Relaxed point defects in Ba4Bi2O (I4mm)

Each is one defect in a periodic cell, named by the atoms that it adds and removes. Nearby atoms may have rearranged, and its site needn't be the most stable one. Unless it was free, the lattice is the bulk crystal's, which may come from another functional.

F in place of one O atom (Ba32Bi16FO7, atomic moments summing to 0.4 μB), relaxed in HSE06:
56
Lattice="-10.5191 0 0 0 -10.5191 0 -5.2596 -5.2596 18.7663" pbc="T T T"
Bi -7.923 -7.913 0.51
Bi -2.608 -7.906 0.497
Bi -7.916 -2.601 0.497
Bi -2.603 -2.596 0.509
F -10.519 -10.516 2.657
O -5.26 -10.513 2.715
O -10.521 -5.258 2.723
O -5.261 -5.255 2.655
Ba -7.799 -10.517 3.066
Ba -2.723 -10.509 3.068
Ba -5.267 -7.857 3.073
Ba -10.523 -7.788 3.069
Ba -7.862 -5.257 3.073
Ba -2.661 -5.248 3.075
Ba -10.518 -2.718 3.069
Ba -5.258 -2.646 3.072
Bi -7.905 -7.901 5.679
Bi -2.619 -7.899 5.69
Bi -7.9 -2.613 5.69
Bi -2.618 -2.61 5.679
Ba -10.52 -10.515 6.549
Ba -5.26 -10.515 6.475
Ba -10.52 -5.256 6.472
Ba -5.26 -5.255 6.476
Ba -7.885 -7.881 9.373
Ba -2.634 -7.882 9.373
Ba -7.887 -2.63 9.373
Ba -2.634 -2.63 9.373
Bi -10.52 -10.515 9.943
Bi -5.261 -10.515 9.911
Bi -10.52 -5.254 9.909
Bi -5.26 -5.255 9.911
O -13.148 -13.144 12.073
O -7.888 -13.144 12.072
O -13.149 -7.884 12.073
O -7.888 -7.884 12.072
Ba -10.519 -13.144 12.447
Ba -5.259 -13.143 12.445
Ba -13.151 -10.514 12.446
Ba -7.889 -10.514 12.447
Ba -10.519 -7.883 12.446
Ba -5.26 -7.885 12.445
Ba -13.15 -5.254 12.445
Ba -7.891 -5.255 12.445
Bi -5.257 -5.258 15.026
Bi -10.517 -10.518 15.056
Bi -5.257 -10.518 15.059
Bi -10.517 -5.258 15.058
Ba -13.131 -13.132 15.828
Ba -7.899 -13.134 15.823
Ba -13.133 -7.901 15.824
Ba -7.903 -7.905 15.828
Ba -5.263 -5.253 18.575
Ba -5.262 -10.512 18.731
Ba -10.521 -5.254 18.732
Ba -10.521 -10.515 18.755

F in place of one O atom (Ba32Bi16FO7, charge -1), relaxed in HSE06:
56
Lattice="-10.5191 0 0 0 -10.5191 0 -5.2596 -5.2596 18.7663" pbc="T T T"
Ba -5.258 -5.261 0.002
Bi -7.954 -7.958 0.513
Bi -2.577 -7.94 0.483
Bi -7.937 -2.579 0.49
Bi -2.558 -2.563 0.513
O -5.253 -5.264 2.62
O -5.255 -10.524 2.66
O -10.511 -5.259 2.658
Ba -5.261 -7.891 3.035
Ba -7.882 -5.264 3.033
Ba -2.626 -5.256 3.033
Ba -5.252 -2.635 3.033
Ba -7.846 -10.535 3.115
Ba -2.664 -10.503 3.119
Ba -10.533 -7.85 3.118
Ba -10.502 -2.668 3.117
F -10.516 -10.512 3.908
Bi -7.848 -7.87 5.698
Bi -2.653 -7.862 5.706
Bi -7.85 -2.666 5.707
Bi -2.647 -2.669 5.698
Ba -10.51 -10.524 6.498
Ba -5.245 -10.526 6.473
Ba -10.511 -5.273 6.474
Ba -5.255 -5.264 6.474
Ba -7.89 -7.887 9.358
Ba -2.637 -7.883 9.36
Ba -7.892 -2.628 9.362
Ba -2.632 -2.63 9.358
Bi -5.273 -10.513 9.915
Bi -5.268 -5.253 9.907
Bi -10.527 -5.248 9.915
Bi -10.525 -10.515 9.951
O -13.149 -13.145 12.066
O -7.893 -13.145 12.079
O -13.148 -7.891 12.064
O -7.894 -7.89 12.066
Ba -10.523 -13.147 12.444
Ba -5.261 -13.139 12.43
Ba -13.151 -10.517 12.434
Ba -7.893 -10.516 12.443
Ba -10.523 -7.889 12.434
Ba -5.264 -7.895 12.429
Ba -13.146 -5.256 12.429
Ba -7.902 -5.259 12.429
Bi -5.262 -5.26 14.944
Bi -10.524 -10.516 15.049
Bi -5.258 -10.519 15.047
Bi -10.521 -5.262 15.047
Ba -13.115 -13.113 15.846
Ba -7.908 -13.131 15.822
Ba -13.132 -7.907 15.831
Ba -7.927 -7.926 15.847
Ba -5.254 -5.264 18.373
Ba -5.255 -10.521 18.741
Ba -10.513 -5.261 18.742

Te in place of one Bi atom (Ba32Bi15O8Te, charge -1), relaxed in r2SCAN+rVV10:
56
Lattice="-10.5191 0 0 0 -10.5191 0 -5.2596 -5.2596 18.7663" pbc="T T T"
Ba -5.267 -5.259 0.001
Ba -0.008 0.001 -0.001
Bi -7.908 -7.886 0.529
Bi -2.655 -7.886 0.529
Bi -7.91 -2.63 0.527
Bi -2.655 -2.632 0.526
O -10.534 -10.526 2.716
O -5.276 -10.528 2.704
O -10.536 -5.267 2.701
O -5.277 -5.266 2.719
Ba -7.902 -10.525 3.085
Ba -2.643 -10.523 3.083
Ba -10.534 -7.891 3.081
Ba -5.272 -7.895 3.081
Ba -7.907 -5.26 3.092
Ba -2.641 -5.264 3.094
Ba -10.532 -2.633 3.077
Ba -5.275 -2.63 3.088
Bi -7.915 -7.926 5.682
Bi -2.631 -7.922 5.686
Bi -7.913 -2.642 5.681
Bi -2.634 -2.644 5.681
Ba -5.291 -5.287 6.442
Ba -10.55 -10.546 6.455
Ba -5.28 -10.531 6.469
Ba -10.54 -5.269 6.474
Ba -7.875 -7.87 9.343
Ba -2.668 -7.858 9.331
Ba -7.864 -2.662 9.326
Ba -2.683 -2.674 9.342
Te -10.502 -10.455 9.944
Bi -5.262 -10.487 9.905
Bi -10.523 -5.23 9.906
Bi -5.26 -5.231 9.899
O -13.132 -13.117 12.027
O -7.901 -13.121 12.015
O -13.132 -7.885 12.022
O -7.893 -7.881 12.043
Ba -10.532 -13.176 12.441
Ba -5.278 -13.159 12.432
Ba -5.273 -7.894 12.437
Ba -13.178 -5.262 12.443
Ba -7.909 -5.261 12.441
Ba -13.19 -10.522 12.451
Ba -7.889 -10.519 12.459
Ba -10.534 -7.876 12.455
Bi -10.502 -10.518 15.042
Bi -5.238 -10.519 15.054
Bi -10.501 -5.254 15.056
Bi -5.245 -5.257 15.064
Ba -13.153 -13.125 15.853
Ba -7.889 -13.128 15.854
Ba -13.158 -7.86 15.854
Ba -7.889 -7.859 15.852
Ba -5.269 -10.521 18.764
Ba -10.526 -5.262 18.764

Te in place of one Bi atom (Ba32Bi15O8Te, atomic moments summing to 0.3 μB), loosely relaxed in r2SCAN+rVV10:
56
Lattice="-10.5191 0 0 0 -10.5191 0 -5.2596 -5.2596 18.7663" pbc="T T T"
Bi -7.891 -7.884 0.527
Bi -2.635 -7.883 0.525
Bi -7.89 -2.628 0.523
Bi -2.635 -2.629 0.527
O -10.52 -10.519 2.711
O -5.261 -10.518 2.692
O -10.52 -5.26 2.691
O -5.261 -5.258 2.71
Ba -7.89 -10.514 3.06
Ba -2.633 -10.52 3.058
Ba -10.519 -7.888 3.06
Ba -5.263 -7.891 3.069
Ba -7.894 -5.258 3.07
Ba -2.628 -5.254 3.068
Ba -10.524 -2.631 3.059
Ba -5.259 -2.626 3.069
Bi -7.896 -7.902 5.665
Bi -2.616 -7.901 5.67
Bi -7.896 -2.621 5.67
Bi -2.617 -2.622 5.665
Ba -10.517 -10.518 6.407
Ba -5.259 -10.519 6.434
Ba -10.517 -5.259 6.433
Ba -5.257 -5.26 6.416
Ba -7.852 -7.851 9.36
Ba -2.669 -7.85 9.353
Ba -7.85 -2.67 9.352
Ba -2.669 -2.667 9.361
Te -10.533 -10.514 9.905
Bi -5.266 -10.516 9.892
Bi -10.526 -5.257 9.892
Bi -5.266 -5.256 9.885
O -13.142 -13.135 12.023
O -7.906 -13.133 12.019
O -13.137 -7.9 12.021
O -7.903 -7.898 12.024
Ba -5.264 -13.137 12.438
Ba -7.862 -10.515 12.45
Ba -5.26 -7.9 12.439
Ba -13.138 -5.259 12.438
Ba -7.902 -5.257 12.438
Ba -10.522 -13.18 12.451
Ba -13.18 -10.52 12.452
Ba -10.52 -7.86 12.453
Bi -10.517 -10.523 15.047
Bi -5.257 -10.523 15.045
Bi -10.518 -5.262 15.044
Bi -5.256 -5.262 15.064
Ba -7.887 -13.151 15.853
Ba -13.149 -13.148 15.853
Ba -13.152 -7.887 15.853
Ba -7.89 -7.89 15.854
Ba -10.519 -10.517 18.761
Ba -5.261 -10.516 18.756
Ba -10.519 -5.258 18.756
Ba -5.261 -5.258 18.76

Te in place of one Bi atom (Ba64Bi31O16Te, charge +1), relaxed in r2SCAN+rVV10:
112
Lattice="-10.5191 -10.5191 0 10.5191 -10.5191 0 0 0 18.7663" pbc="T T T"
Bi 2.627 -18.409 0.516
Bi -2.635 -13.152 0.509
Bi 2.631 -13.152 0.51
Bi 7.887 -13.149 0.516
Bi -2.635 -7.886 0.51
Bi 2.631 -7.886 0.51
Bi 7.887 -7.889 0.516
Bi 2.627 -2.629 0.516
O -0.001 -15.778 2.697
O -5.259 -10.519 2.697
O -0.001 -10.519 2.697
O 5.258 -10.519 2.698
O -5.26 -5.26 2.709
O -0.001 -5.261 2.697
O 5.259 -5.26 2.709
O -0.001 0 2.712
Ba -0.001 -18.406 3.063
Ba -2.629 -15.778 3.068
Ba 2.628 -15.779 3.068
Ba -5.261 -13.148 3.065
Ba -0.001 -13.148 3.059
Ba 5.259 -13.148 3.065
Ba -7.887 -10.519 3.066
Ba -2.629 -10.519 3.062
Ba 2.628 -10.519 3.062
Ba 7.886 -10.519 3.066
Ba -5.261 -7.891 3.065
Ba -0.001 -7.891 3.059
Ba 5.259 -7.891 3.065
Ba -2.629 -5.26 3.068
Ba 2.628 -5.26 3.068
Ba -0.001 -2.633 3.063
Bi -2.61 -18.426 5.686
Bi -2.63 -13.152 5.674
Bi 2.636 -13.152 5.675
Bi -7.905 -7.907 5.686
Bi -2.63 -7.886 5.674
Bi 2.635 -7.886 5.674
Bi -2.61 -2.612 5.686
Bi 2.614 -2.612 5.686
Ba -5.257 -15.778 6.419
Ba 0.003 -15.772 6.43
Ba -10.517 -10.519 6.414
Ba -5.25 -10.519 6.43
Ba 0.002 -10.519 6.433
Ba 5.254 -10.519 6.43
Ba -5.257 -5.259 6.42
Ba 0.002 -5.266 6.43
Ba 7.848 -13.188 9.356
Ba -2.628 -13.146 9.355
Ba 2.625 -13.147 9.355
Ba -7.851 -7.851 9.356
Ba -2.628 -7.892 9.354
Ba 2.625 -7.892 9.354
Ba 7.848 -7.852 9.356
Ba 2.667 -2.668 9.356
Bi -0.002 -15.81 9.883
Bi 5.257 -15.778 9.881
Bi -5.292 -10.519 9.883
Bi -0.002 -10.519 9.887
Bi 5.288 -10.519 9.883
Bi 5.258 -5.26 9.88
Bi -0.003 -5.228 9.883
Te -0.002 0 9.909
O -7.906 -7.907 12.048
O 7.906 -7.906 12.048
O -2.613 -2.613 12.048
O 2.612 -2.613 12.048
O -2.635 -13.153 12.07
O 2.634 -13.154 12.071
O -2.634 -7.885 12.07
O 2.634 -7.886 12.07
Ba -2.633 -15.777 12.447
Ba 2.631 -15.778 12.448
Ba 0 -13.146 12.44
Ba -2.629 -10.519 12.436
Ba 2.627 -10.519 12.436
Ba 0 -7.892 12.44
Ba -2.632 -5.261 12.448
Ba 2.631 -5.261 12.448
Ba 0 -18.382 12.472
Ba -5.259 -13.151 12.451
Ba 5.258 -13.151 12.451
Ba -7.865 -10.519 12.468
Ba 7.866 -10.519 12.467
Ba -5.258 -7.887 12.451
Ba 5.259 -7.888 12.451
Ba 0 -2.656 12.472
Bi 0.002 -15.786 15.047
Bi -10.517 -10.519 15.028
Bi -5.265 -10.519 15.047
Bi 0.003 -10.519 15.042
Bi 5.27 -10.519 15.047
Bi 0.003 -5.253 15.047
Bi -5.257 -15.779 15.054
Bi -5.257 -5.26 15.054
Ba -2.635 -18.4 15.846
Ba -7.878 -13.157 15.846
Ba -2.626 -13.148 15.831
Ba 2.632 -13.148 15.831
Ba -7.879 -7.881 15.846
Ba -2.626 -7.89 15.831
Ba 2.632 -7.89 15.831
Ba -2.635 -2.638 15.846
Ba -0.002 -15.77 18.748
Ba -5.253 -10.519 18.748
Ba -0.002 -10.519 18.748
Ba 5.249 -10.519 18.748
Ba -0.002 -5.268 18.748
Ba -0.002 0 18.746
Ba -5.261 -5.26 18.753
Ba 5.258 -5.26 18.753

Te in place of one Bi atom (Ba32Bi15O8Te, charge +1), relaxed in HSE06:
56
Lattice="-10.5191 0 0 0 -10.5191 0 -5.2596 -5.2596 18.7663" pbc="T T T"
Bi -7.888 -7.886 0.52
Bi -2.633 -7.887 0.519
Bi -7.888 -2.632 0.519
Bi -2.633 -2.631 0.52
O -10.519 -10.517 2.705
O -5.26 -10.517 2.683
O -10.519 -5.258 2.683
O -5.26 -5.258 2.697
Ba -7.888 -10.517 3.056
Ba -2.632 -10.518 3.055
Ba -10.519 -7.886 3.056
Ba -5.262 -7.891 3.063
Ba -7.892 -5.26 3.063
Ba -2.628 -5.257 3.062
Ba -10.521 -2.631 3.055
Ba -5.26 -2.626 3.062
Bi -7.901 -7.901 5.683
Bi -2.618 -7.901 5.685
Bi -7.902 -2.618 5.685
Bi -2.617 -2.617 5.684
Ba -10.519 -10.52 6.411
Ba -5.259 -10.519 6.434
Ba -10.519 -5.26 6.433
Ba -5.259 -5.26 6.416
Ba -2.673 -7.846 9.346
Ba -7.851 -2.669 9.347
Ba -7.852 -7.849 9.354
Ba -2.671 -2.667 9.356
Te -10.523 -10.518 9.908
Bi -5.263 -10.517 9.889
Bi -10.521 -5.258 9.89
Bi -5.261 -5.258 9.885
O -13.141 -13.129 12.025
O -7.911 -13.129 12.027
O -13.138 -7.899 12.027
O -7.908 -7.9 12.027
Ba -5.262 -13.153 12.446
Ba -5.261 -7.885 12.447
Ba -13.155 -5.259 12.445
Ba -7.887 -5.261 12.447
Ba -10.518 -13.172 12.46
Ba -13.174 -10.518 12.46
Ba -7.866 -10.519 12.46
Ba -10.524 -7.864 12.46
Bi -10.519 -10.52 15.016
Bi -5.261 -10.519 15.037
Bi -10.519 -5.26 15.036
Bi -5.26 -5.26 15.043
Ba -13.153 -13.154 15.865
Ba -7.882 -13.156 15.863
Ba -13.154 -7.885 15.864
Ba -7.885 -7.887 15.863
Ba -10.519 -10.518 18.758
Ba -5.26 -10.519 18.756
Ba -10.519 -5.259 18.756
Ba -5.26 -5.259 18.76

Te in place of one Bi atom (Ba32Bi15O8Te, atomic moments summing to 0.2 μB), relaxed in HSE06:
56
Lattice="-10.5191 0 0 0 -10.5191 0 -5.2596 -5.2596 18.7663" pbc="T T T"
Ba -5.261 -10.517 0.001
Ba -0.001 -10.517 0.002
Ba -5.261 -5.258 0.001
Ba -0.001 -5.258 0.001
Bi -7.889 -7.884 0.518
Bi -2.634 -7.884 0.519
Bi -7.89 -2.628 0.518
Bi -2.634 -2.629 0.519
O -10.519 -10.515 2.704
O -5.26 -10.515 2.686
O -10.52 -5.256 2.686
O -5.26 -5.255 2.701
Ba -7.889 -10.516 3.084
Ba -2.632 -10.516 3.086
Ba -10.52 -7.885 3.086
Ba -5.261 -7.888 3.087
Ba -7.893 -5.256 3.087
Ba -2.628 -5.258 3.088
Ba -10.52 -2.628 3.085
Ba -5.262 -2.624 3.088
Bi -7.899 -7.902 5.668
Bi -2.617 -7.901 5.674
Bi -7.898 -2.62 5.674
Bi -2.616 -2.619 5.668
Ba -5.258 -5.26 6.446
Ba -10.517 -10.52 6.463
Ba -5.26 -10.519 6.47
Ba -10.519 -5.259 6.47
Ba -7.857 -7.856 9.332
Ba -2.665 -7.856 9.323
Ba -7.856 -2.665 9.322
Ba -2.664 -2.663 9.333
Te -10.524 -10.515 9.944
Bi -5.263 -10.517 9.911
Bi -10.524 -5.258 9.911
Bi -5.264 -5.258 9.906
O -13.137 -13.134 12.019
O -7.907 -13.135 12.012
O -13.137 -7.904 12.014
O -7.906 -7.904 12.017
Ba -10.519 -13.175 12.429
Ba -5.262 -13.157 12.409
Ba -13.175 -10.52 12.429
Ba -7.866 -10.52 12.428
Ba -10.522 -7.866 12.429
Ba -5.26 -7.883 12.41
Ba -13.158 -5.261 12.41
Ba -7.884 -5.26 12.409
Bi -10.517 -10.523 15.015
Bi -5.259 -10.522 15.027
Bi -10.518 -5.262 15.027
Bi -5.259 -5.262 15.036
Ba -13.156 -13.152 15.856
Ba -7.885 -13.154 15.857
Ba -13.158 -7.881 15.857
Ba -7.888 -7.884 15.855

Te in place of one Bi atom (Ba32Bi15O8Te, charge -1), relaxed in HSE06:
56
Lattice="-10.5191 0 0 0 -10.5191 0 -5.2596 -5.2596 18.7663" pbc="T T T"
Ba -5.272 -5.26 -0.002
Ba -0.014 -5.263 0.001
Ba -5.273 -0.003 0
Ba -0.012 0 -0.001
Bi -7.907 -7.885 0.518
Bi -2.652 -7.886 0.518
Bi -7.91 -2.63 0.517
Bi -2.652 -2.631 0.517
O -10.536 -10.526 2.707
O -5.277 -10.526 2.697
O -10.537 -5.267 2.695
O -5.278 -5.266 2.709
Ba -7.905 -10.528 3.093
Ba -2.646 -10.522 3.092
Ba -10.539 -7.893 3.092
Ba -5.272 -7.895 3.091
Ba -7.908 -5.262 3.095
Ba -2.643 -5.27 3.096
Ba -10.534 -2.634 3.087
Ba -5.28 -2.631 3.095
Bi -7.912 -7.922 5.671
Bi -2.631 -7.919 5.675
Bi -7.911 -2.64 5.674
Bi -2.631 -2.641 5.667
Ba -10.543 -10.54 6.507
Ba -5.279 -10.529 6.519
Ba -10.538 -5.266 6.522
Ba -5.285 -5.28 6.486
Ba -7.874 -7.865 9.33
Ba -2.663 -7.862 9.316
Ba -7.866 -2.659 9.311
Ba -2.677 -2.67 9.329
Bi -5.264 -10.492 9.935
Bi -10.525 -5.238 9.936
Bi -5.261 -5.236 9.928
Te -10.504 -10.461 9.979
O -13.127 -13.112 12.026
O -7.898 -13.118 12.013
O -13.129 -7.883 12.021
O -7.894 -7.883 12.042
Ba -10.527 -13.176 12.42
Ba -5.273 -13.157 12.409
Ba -13.186 -10.517 12.429
Ba -7.879 -10.519 12.435
Ba -10.532 -7.872 12.43
Ba -5.271 -7.885 12.411
Ba -13.17 -5.259 12.417
Ba -7.895 -5.26 12.413
Bi -10.503 -10.525 15.03
Bi -10.505 -5.261 15.05
Bi -5.244 -10.526 15.051
Bi -5.245 -5.262 15.061
Ba -13.164 -13.13 15.856
Ba -7.896 -13.131 15.858
Ba -13.17 -7.861 15.859
Ba -7.895 -7.861 15.855

Se in place of one Bi atom (Ba32Bi15O8Se, charge -1), relaxed in r2SCAN+rVV10:
56
Lattice="-10.5191 0 0 0 -10.5191 0 -5.2596 -5.2596 18.7663" pbc="T T T"
Ba -5.263 -10.52 0.015
Ba -5.26 -5.258 0.017
Ba -0.006 -5.261 0.014
Bi -7.899 -7.884 0.54
Bi -2.648 -7.884 0.538
Bi -7.898 -2.636 0.535
Bi -2.649 -2.635 0.532
O -10.529 -10.524 2.657
O -5.27 -10.525 2.726
O -10.53 -5.266 2.72
O -5.272 -5.267 2.745
Ba -7.912 -10.515 3.114
Ba -2.622 -10.533 3.108
Ba -10.519 -7.906 3.111
Ba -5.275 -7.898 3.106
Ba -7.904 -5.27 3.114
Ba -2.631 -5.254 3.121
Ba -10.538 -2.617 3.099
Ba -5.26 -2.627 3.114
Bi -7.925 -7.936 5.704
Bi -2.615 -7.926 5.698
Bi -7.913 -2.63 5.694
Bi -2.625 -2.636 5.692
Ba -5.269 -10.528 6.477
Ba -10.528 -5.264 6.487
Ba -5.292 -5.305 6.457
Ba -10.544 -10.559 6.746
Ba -2.637 -7.872 9.33
Ba -7.848 -2.662 9.323
Ba -2.706 -2.716 9.333
Ba -7.891 -7.899 9.359
Bi -5.241 -10.49 9.907
Bi -5.255 -5.252 9.914
Bi -10.506 -5.231 9.912
Se -10.429 -10.396 10.09
O -13.118 -13.123 11.998
O -7.878 -13.122 12
O -13.115 -7.885 12.01
O -7.873 -7.879 12.049
Ba -5.263 -13.165 12.438
Ba -10.518 -13.139 12.373
Ba -13.138 -10.525 12.391
Ba -7.902 -10.521 12.415
Ba -10.516 -7.906 12.425
Ba -5.256 -7.898 12.436
Ba -13.157 -5.268 12.443
Ba -7.893 -5.259 12.439
Bi -10.488 -10.519 15.035
Bi -5.22 -10.518 15.037
Bi -10.49 -5.242 15.039
Bi -5.227 -5.254 15.055
Ba -13.143 -7.868 15.848
Ba -7.879 -7.863 15.837
Ba -13.132 -13.115 15.851
Ba -7.887 -13.121 15.851
Ba -5.261 -15.774 18.757

Se in place of one Bi atom (Ba32Bi15O8Se, atomic moments summing to 0.3 μB), relaxed in r2SCAN+rVV10:
56
Lattice="-10.5191 0 0 0 -10.5191 0 -5.2596 -5.2596 18.7663" pbc="T T T"
Ba -5.266 -10.521 0.015
Ba -5.264 -5.262 0.018
Ba -0.007 -5.263 0.015
Bi -7.891 -7.885 0.537
Bi -2.643 -7.885 0.539
Bi -7.891 -2.637 0.538
Bi -2.643 -2.638 0.533
O -10.527 -10.524 2.662
O -5.267 -10.523 2.721
O -10.527 -5.264 2.718
O -5.268 -5.264 2.742
Ba -7.909 -10.524 3.106
Ba -2.623 -10.523 3.105
Ba -10.528 -7.906 3.107
Ba -5.266 -7.898 3.109
Ba -7.902 -5.262 3.109
Ba -2.63 -5.264 3.111
Ba -10.527 -2.62 3.102
Ba -5.268 -2.627 3.11
Bi -7.918 -7.923 5.715
Bi -2.612 -7.918 5.708
Bi -7.915 -2.617 5.706
Bi -2.612 -2.616 5.708
Ba -5.269 -5.276 6.447
Ba -5.262 -10.522 6.463
Ba -10.522 -5.26 6.466
Ba -10.525 -10.534 6.723
Ba -7.864 -7.868 9.347
Ba -2.649 -7.86 9.332
Ba -7.848 -2.661 9.328
Ba -2.673 -2.678 9.339
Bi -5.251 -10.506 9.902
Bi -10.508 -5.251 9.903
Bi -5.254 -5.255 9.902
Se -10.488 -10.47 10.078
O -13.119 -13.122 12.007
O -7.883 -13.124 12.01
O -13.12 -7.887 12.016
O -7.882 -7.886 12.036
Ba -5.258 -13.154 12.445
Ba -10.514 -13.144 12.4
Ba -13.139 -10.517 12.404
Ba -7.893 -10.518 12.416
Ba -10.515 -7.9 12.421
Ba -5.254 -7.892 12.446
Ba -13.148 -5.261 12.445
Ba -7.888 -5.257 12.444
Bi -10.507 -10.52 15.03
Bi -5.244 -10.52 15.03
Bi -10.509 -5.252 15.03
Bi -5.247 -5.255 15.046
Ba -13.142 -13.139 15.858
Ba -7.887 -13.144 15.858
Ba -13.149 -7.883 15.856
Ba -7.886 -7.882 15.851
Ba -5.265 -5.26 18.763

Se in place of one Bi atom (Ba32Bi15O8Se, charge +1), relaxed in r2SCAN+rVV10:
56
Lattice="-10.5191 0 0 0 -10.5191 0 -5.2596 -5.2596 18.7663" pbc="T T T"
Bi -7.884 -7.88 0.472
Bi -2.635 -7.883 0.478
Bi -7.883 -2.635 0.472
Bi -2.638 -2.635 0.469
O -5.264 -5.259 2.576
O -10.52 -10.518 2.679
O -5.261 -10.518 2.682
O -10.523 -5.258 2.68
Ba -5.262 -7.884 3.046
Ba -7.887 -5.262 3.044
Ba -2.635 -5.254 3.045
Ba -5.255 -2.632 3.042
Ba -7.888 -10.513 3.066
Ba -2.633 -10.519 3.065
Ba -10.517 -7.885 3.066
Ba -10.524 -2.63 3.068
Bi -7.884 -7.884 5.672
Bi -2.634 -7.882 5.671
Bi -7.885 -2.631 5.672
Bi -2.632 -2.631 5.67
Ba -10.517 -10.518 6.449
Ba -10.519 -5.258 6.448
Ba -5.256 -10.517 6.451
Ba -5.256 -5.259 6.467
Ba -13.142 -13.133 9.369
Ba -7.894 -13.136 9.367
Ba -13.141 -7.887 9.367
Ba -7.896 -7.89 9.369
Bi -10.52 -10.513 9.927
Bi -5.26 -10.513 9.929
Bi -10.52 -5.258 9.929
Bi -5.262 -5.255 9.906
O -13.142 -13.131 12.107
O -7.907 -13.131 12.111
O -13.138 -7.897 12.108
O -7.902 -7.896 12.118
Ba -5.258 -13.147 12.437
Ba -5.261 -7.878 12.439
Ba -13.155 -5.259 12.436
Ba -7.883 -5.254 12.435
Ba -10.517 -13.128 12.483
Ba -13.135 -10.514 12.483
Ba -7.902 -10.517 12.483
Ba -10.52 -7.897 12.481
Se -10.519 -10.515 14.877
Bi -5.259 -10.518 15.056
Bi -10.514 -5.252 15.056
Bi -5.259 -5.257 15.055
Ba -13.175 -13.173 15.799
Ba -7.85 -13.181 15.817
Ba -13.177 -7.857 15.818
Ba -7.859 -7.863 15.799
Ba -10.521 -10.518 18.705
Ba -5.262 -15.776 18.762
Ba -5.259 -10.518 18.752
Ba -10.517 -5.258 18.754

Se in place of one Bi atom (Ba32Bi15O8Se, charge +1), relaxed in HSE06:
56
Lattice="-10.5191 0 0 0 -10.5191 0 -5.2596 -5.2596 18.7663" pbc="T T T"
Ba -5.26 -5.258 0.003
Ba -0.002 -5.257 -0.001
Ba -5.26 0.001 -0.001
Bi -7.884 -7.882 0.527
Bi -2.636 -7.881 0.528
Bi -7.883 -2.634 0.528
Bi -2.637 -2.636 0.527
O -10.52 -10.517 2.643
O -5.26 -10.516 2.697
O -10.519 -5.257 2.697
O -5.259 -5.256 2.717
Ba -7.902 -10.517 3.064
Ba -2.618 -10.518 3.064
Ba -10.52 -7.9 3.065
Ba -5.261 -7.894 3.067
Ba -7.896 -5.257 3.066
Ba -2.624 -5.257 3.067
Ba -10.521 -2.616 3.063
Ba -5.26 -2.621 3.067
Bi -7.913 -7.913 5.698
Bi -2.608 -7.91 5.696
Bi -7.913 -2.604 5.696
Bi -2.607 -2.607 5.698
Ba -5.259 -10.52 6.426
Ba -10.519 -5.26 6.425
Ba -5.258 -5.26 6.419
Ba -10.518 -10.52 6.653
Ba -2.675 -7.847 9.342
Ba -7.849 -2.67 9.342
Ba -7.854 -7.851 9.354
Ba -2.671 -2.666 9.355
Bi -5.261 -10.52 9.876
Bi -10.522 -5.259 9.876
Bi -5.263 -5.259 9.878
Se -10.521 -10.518 10.015
O -13.14 -13.132 12
O -7.908 -13.133 11.997
O -13.139 -7.9 11.998
O -7.906 -7.901 12.001
Ba -10.518 -13.147 12.408
Ba -5.262 -13.148 12.441
Ba -13.15 -10.518 12.407
Ba -7.893 -10.52 12.407
Ba -10.523 -7.892 12.408
Ba -5.26 -7.889 12.441
Ba -13.152 -5.26 12.442
Ba -7.89 -5.26 12.441
Bi -10.521 -10.518 14.998
Bi -5.26 -10.52 15.006
Bi -10.521 -5.26 15.005
Bi -5.26 -5.26 15.032
Ba -7.888 -13.151 15.864
Ba -13.146 -13.148 15.863
Ba -13.149 -7.89 15.864
Ba -7.892 -7.893 15.864
Ba -5.261 -5.258 18.746

Se in place of one Bi atom (Ba32Bi15O8Se, atomic moments summing to 0.2 μB), relaxed in HSE06:
56
Lattice="-10.5191 0 0 0 -10.5191 0 -5.2596 -5.2596 18.7663" pbc="T T T"
Ba -5.265 -10.521 0.025
Ba -5.264 -5.261 0.028
Ba -0.006 -5.262 0.024
Ba -0.005 -0.002 0.007
Bi -7.89 -7.886 0.537
Bi -2.642 -7.887 0.536
Bi -7.89 -2.638 0.535
Bi -2.643 -2.638 0.534
O -10.526 -10.523 2.658
O -5.266 -10.522 2.717
O -10.525 -5.263 2.715
O -5.266 -5.263 2.74
Ba -7.909 -10.523 3.102
Ba -2.623 -10.521 3.1
Ba -10.527 -7.906 3.104
Ba -5.265 -7.898 3.101
Ba -7.901 -5.261 3.101
Ba -2.629 -5.264 3.101
Ba -10.525 -2.62 3.098
Ba -5.268 -2.626 3.102
Bi -7.916 -7.92 5.712
Bi -2.613 -7.914 5.706
Bi -7.911 -2.616 5.704
Bi -2.612 -2.616 5.708
Ba -5.26 -10.522 6.49
Ba -10.521 -5.26 6.491
Ba -5.265 -5.272 6.47
Ba -10.523 -10.53 6.74
Ba -7.849 -7.851 9.342
Ba -2.654 -7.85 9.325
Ba -7.84 -2.664 9.321
Ba -2.679 -2.681 9.335
Bi -5.253 -10.514 9.909
Bi -10.514 -5.255 9.91
Bi -5.256 -5.259 9.908
Se -10.503 -10.485 10.09
O -13.119 -13.123 12.001
O -7.886 -13.127 12.003
O -13.122 -7.89 12.008
O -7.886 -7.891 12.024
Ba -10.513 -13.135 12.396
Ba -5.257 -13.148 12.432
Ba -13.133 -10.518 12.399
Ba -7.894 -10.52 12.404
Ba -10.516 -7.897 12.407
Ba -5.255 -7.885 12.434
Ba -13.145 -5.262 12.433
Ba -7.882 -5.26 12.434
Bi -10.512 -10.522 15.028
Bi -5.249 -10.521 15.036
Bi -10.512 -5.255 15.036
Bi -5.252 -5.259 15.053
Ba -13.142 -13.141 15.866
Ba -7.888 -13.146 15.865
Ba -13.148 -7.887 15.864
Ba -7.888 -7.888 15.859
